Relaxed crystal structures

LaCrS3 (Pnma), relaxed in r2SCAN:
{"group": "Pnma", "cell": {"a": 7.838, "b": 3.817, "c": 13.259}, "sites": [["La", "4c", 0.4119, 0.25, 0.8295], ["Cr", "4c", 0.1546, 0.25, 0.0525], ["S", "4c", 0.302, 0.25, 0.2104], ["S", "4c", 0.1663, 0.25, 0.4957], ["S", "4c", 0.0167, 0.25, 0.8924]]}

BiCrS3 (Pnma), relaxed in r2SCAN:
{"group": "Pnma", "cell": {"a": 8.78, "b": 3.713, "c": 12.929}, "sites": [["Bi", "4c", 0.0123, 0.25, 0.6635], ["Cr", "4c", 0.1582, 0.25, 0.0435], ["S", "4c", 0.2869, 0.25, 0.2087], ["S", "4c", 0.1733, 0.25, 0.4857], ["S", "4c", -0.004, 0.25, 0.896]]}

FeCrO3 (Pnma), relaxed in r2SCAN:
{"group": "Pnma", "cell": {"a": 5.931, "b": 3.007, "c": 11.946}, "sites": [["Fe", "4c", 0.3822, 0.25, 0.1578], ["Cr", "4c", 0.1302, 0.25, 0.9117], ["O", "4c", 0.6592, 0.25, 0.0839], ["O", "4c", 0.0998, 0.25, 0.0772], ["O", "4c", 0.1226, 0.25, 0.747]]}

FeVO3 (Pnma), relaxed in r2SCAN:
{"group": "Pnma", "cell": {"a": 6.01, "b": 3.033, "c": 11.876}, "sites": [["Fe", "4c", 0.3813, 0.25, 0.156], ["V", "4c", 0.1334, 0.25, 0.9107], ["O", "4c", 0.656, 0.25, 0.0833], ["O", "4c", 0.0996, 0.25, 0.0783], ["O", "4c", 0.1217, 0.25, 0.7474]]}

FeCrS3 (Pnma), relaxed in r2SCAN:
{"group": "Pnma", "cell": {"a": 7.056, "b": 3.531, "c": 14.833}, "sites": [["Fe", "4c", 0.3849, 0.25, 0.1641], ["Cr", "4c", 0.1297, 0.25, 0.9159], ["S", "4c", 0.6458, 0.25, 0.0784], ["S", "4c", 0.1067, 0.25, 0.0771], ["S", "4c", 0.1258, 0.25, 0.7522]]}

MnFeO3 (Pnma), relaxed in r2SCAN:
{"group": "Pnma", "cell": {"a": 5.819, "b": 2.93, "c": 12.997}, "sites": [["Fe", "4c", 0.3736, 0.25, 0.1603], ["Mn", "4c", 0.1312, 0.25, 0.9075], ["O", "4c", 0.6567, 0.25, 0.0877], ["O", "4c", 0.0923, 0.25, 0.0825], ["O", "4c", 0.1263, 0.25, 0.7427]]}

CuFeO2F (Pnma), relaxed in r2SCAN:
{"group": "Pnma", "cell": {"a": 6.323, "b": 2.972, "c": 11.353}, "sites": [["Cu", "4c", 0.378, 0.25, 0.0979], ["Fe", "4c", 0.1225, 0.25, 0.9019], ["O", "4c", 0.6685, 0.25, 0.0677], ["O", "4c", 0.0836, 0.25, 0.0882], ["F", "4c", 0.1211, 0.25, 0.7299]]}

MnVO3 (Pnma), relaxed in r2SCAN:
{"group": "Pnma", "cell": {"a": 6.462, "b": 3.007, "c": 11.031}, "sites": [["Mn", "4c", 0.3815, 0.25, 0.1201], ["V", "4c", 0.1253, 0.25, 0.8995], ["O", "4c", 0.6775, 0.25, 0.0595], ["O", "4c", 0.0713, 0.25, 0.0848], ["O", "4c", 0.131, 0.25, 0.7423]]}

Mn2O3 (P21/c), relaxed in r2SCAN:
{"group": "P2_1/c", "cell": {"a": 3.157, "b": 6.492, "c": 10.562, "beta": 101.49}, "sites": [["Mn", "4e", 0.0862, 0.1228, 0.3919], ["Mn", "4e", 0.3361, 0.1095, 0.103], ["O", "4e", 0.1025, 0.6616, 0.9404], ["O", "4e", 0.2034, 0.0873, 0.9151], ["O", "4e", 0.4772, 0.1116, 0.2807]]}

MnVO3 (Pnma), relaxed in r2SCAN:
{"group": "Pnma", "cell": {"a": 7.613, "b": 2.98, "c": 9.546}, "sites": [["Mn", "4c", 0.6206, 0.25, 0.114], ["V", "4c", 0.1311, 0.25, 0.0941], ["O", "4c", 0.3604, 0.25, 0.0523], ["O", "4c", 0.8862, 0.25, 0.0547], ["O", "4c", 0.8778, 0.25, 0.7704]]}
